Relaxed surfaces of AgGa3 (Pm-3m)

Miller indices refer to the conventional cell with roughly a = 4.1 Å. A slab's termination, or an adsorbate's site, needn't be the most stable one. Unless it was free, the lattice is the bulk crystal's, which may come from another functional.

A (211) slab (14 Ag and 42 Ga atoms), relaxed in r2SCAN+rVV10 with the first 20 atoms held:
56
Lattice="7.1176 0 0 0 11.6231 0 0 0 26.1435" pbc="T T F"
Ag 4.745 0 11.394
Ga 4.745 2.906 11.394
Ag 4.745 5.812 11.394
Ga 4.745 8.717 11.394
Ga 0 1.453 12.233
Ga 0 4.359 12.233
Ga 0 7.264 12.233
Ga 0 10.17 12.233
Ga 2.373 0 13.072
Ag 2.373 2.906 13.072
Ga 2.373 5.812 13.072
Ag 2.373 8.717 13.072
Ga 4.745 1.453 13.911
Ga 4.745 4.359 13.911
Ga 4.745 7.264 13.911
Ga 4.745 10.17 13.911
Ag 0 0 14.749
Ga 0 2.906 14.749
Ag 0 5.812 14.749
Ga 0 8.717 14.749
Ga 0.738 1.181 7.551
Ga 0.768 10.33 7.737
Ga 2.813 2.598 8.344
Ag 0.234 7.857 8.346
Ga 2.81 8.751 8.322
Ag 2.366 5.79 8.439
Ag 0.25 3.606 8.471
Ag 3.457 11.508 8.539
Ga 5.399 1.695 8.813
Ga 4.814 7.054 8.829
Ga 4.766 4.336 8.931
Ga 5.394 9.721 8.926
Ga 7.066 5.772 9.875
Ga 0.034 0.002 10.002
Ga 2.264 4.164 10.631
Ga 2.242 10.13 10.645
Ga 2.281 1.38 10.695
Ga 2.319 7.33 10.713
Ga 2.35 4.22 15.447
Ga 2.422 10.245 15.423
Ga 2.541 1.349 15.47
Ga 2.415 7.341 15.494
Ga 4.677 5.141 16.549
Ag 5.485 7.665 16.645
Ga 6.048 10.295 16.884
Ga 6.754 1.247 17.142
Ga 7.043 3.91 17.247
Ga 0.682 6.371 17.424
Ga 4.007 0.262 17.548
Ga 3.411 9.384 17.663
Ag 4.67 2.789 17.752
Ga 2.071 1.964 18.114
Ga 3.289 6.91 18.104
Ag 2.412 4.469 18.207
Ag 1.34 11.072 18.189
Ga 0.496 8.67 18.39

A (210) slab (14 Ag and 42 Ga atoms), relaxed in r2SCAN+rVV10 with the first 20 atoms held:
56
Lattice="8.2187 0 0 0 9.1888 0 0 0 27.2644" pbc="T T F"
Ga 2.055 0 11.794
Ga 6.164 0 11.794
Ga 0 4.594 11.794
Ga 4.109 4.594 11.794
Ga 2.055 2.757 12.713
Ga 6.164 2.757 12.713
Ag 0 7.351 12.713
Ag 4.109 7.351 12.713
Ga 0 0.919 13.632
Ga 4.109 0.919 13.632
Ga 2.055 5.513 13.632
Ga 6.164 5.513 13.632
Ag 0 3.676 14.551
Ag 4.109 3.676 14.551
Ga 2.055 8.27 14.551
Ga 6.164 8.27 14.551
Ga 2.055 1.838 15.47
Ga 6.164 1.838 15.47
Ga 0 6.432 15.47
Ga 4.109 6.432 15.47
Ga 4.32 3.281 8.046
Ga 6.06 7.72 8.092
Ag 4.064 5.887 8.154
Ga 2.383 1.553 8.268
Ag 6.897 5.238 8.302
Ga 1.387 5.408 8.304
Ag 0.029 0.296 8.363
Ga 0.011 2.948 8.386
Ga 2.242 7.945 8.402
Ga 5.771 1.154 8.526
Ga 8.181 7.385 9.895
Ga 4.228 8.32 10.022
Ga 6.175 3.501 10.192
Ga 2.064 3.635 10.177
Ag 4.001 1.776 10.626
Ga 5.98 6.327 10.816
Ag 8.209 1.602 10.885
Ga 2.163 6.363 10.937
Ga 6.272 4.663 16.327
Ag 4.1 0.236 16.38
Ga 1.87 4.699 16.448
Ag 8.11 0.062 16.639
Ga 6.173 7.392 17.088
Ga 2.065 7.525 17.073
Ga 0.118 2.707 17.242
Ga 4.072 3.641 17.369
Ga 1.662 0.683 18.738
Ag 4.138 1.542 18.901
Ga 6.352 3.081 18.862
Ga 4.12 8.078 18.878
Ga 6.492 0.285 18.996
Ga 5.496 5.619 18.96
Ag 2.787 5.788 18.963
Ag 8.173 5.14 19.11
Ga 1.951 3.307 19.173
Ga 0.21 7.746 19.218

A (110) slab (10 Ag and 30 Ga atoms), relaxed in r2SCAN+rVV10 with the first 16 atoms held:
40
Lattice="7.1176 0 0 2.3725 6.7106 0 0 0 27.4759" pbc="T T F"
Ga 4.745 0.839 11.559
Ga 7.118 2.516 11.559
Ga 2.373 4.194 11.559
Ga 4.745 5.872 11.559
Ag 0 0 13.012
Ga 2.373 1.678 13.012
Ag 4.745 3.355 13.012
Ga 7.118 5.033 13.012
Ga 4.745 0.839 14.464
Ga 7.118 2.516 14.464
Ga 2.373 4.194 14.464
Ga 4.745 5.872 14.464
Ga 0 0 15.917
Ag 2.373 1.678 15.917
Ga 4.745 3.355 15.917
Ag 7.118 5.033 15.917
Ga 3.172 2.011 7.137
Ga 7.776 2.982 7.098
Ga 7.698 5.675 7.137
Ga 5.694 1.51 7.788
Ag 1.155 0.184 7.854
Ag 5.304 4.383 7.854
Ga 2.69 4.418 8.306
Ga 3.616 0.041 9.198
Ag 1.974 2.125 9.766
Ag 7.406 4.508 9.766
Ga 4.676 3.225 10.184
Ga 9.344 6.689 10.184
Ga 4.838 0.905 17.227
Ga 7.131 2.526 17.215
Ga 4.669 5.818 17.333
Ga 2.422 4.229 17.388
Ga 2.301 1.641 18.692
Ga 7.059 4.978 18.692
Ag 4.349 3.6 19.602
Ag 2.471 6.256 19.602
Ga 4.776 0.86 19.839
Ga 6.868 2.34 19.836
Ga 5.064 6.097 20.173
Ga 1.801 3.79 20.372

A (221) slab (8 Ag and 24 Ga atoms), relaxed in r2SCAN+rVV10 with the first 10 atoms held:
32
Lattice="5.8115 0 0 2.9058 8.7173 0 0 0 25.3583" pbc="T T F"
Ga 1.453 4.359 11.309
Ga 4.359 4.359 11.309
Ga 2.906 1.937 11.994
Ag 5.812 1.937 11.994
Ga 4.359 8.233 12.679
Ga 7.264 8.233 12.679
Ga 2.906 5.812 13.364
Ag 5.812 5.812 13.364
Ga 1.453 3.39 14.049
Ga 4.359 3.39 14.049
Ga 3.41 1.127 7.755
Ga 8.017 7.877 7.939
Ag 1.984 3.254 8.401
Ag 4.786 7.546 8.404
Ga 3.838 5.125 8.597
Ga 6.799 5.632 8.591
Ga 5.242 2.922 9.128
Ga 1.447 1.018 9.806
Ga 4.329 0.524 10.202
Ag 2.945 6.88 10.67
Ga 5.791 6.75 10.826
Ga 5.828 1.019 14.527
Ag 2.994 0.847 14.694
Ga 4.321 7.224 15.155
Ga 7.231 6.693 15.595
Ga 5.243 4.796 16.234
Ga 1.074 2.041 16.789
Ga 3.891 2.58 16.79
Ag 2.005 4.442 16.925
Ag 4.857 0.166 16.952
Ga 5.194 8.504 17.425
Ga 3.441 6.572 17.598
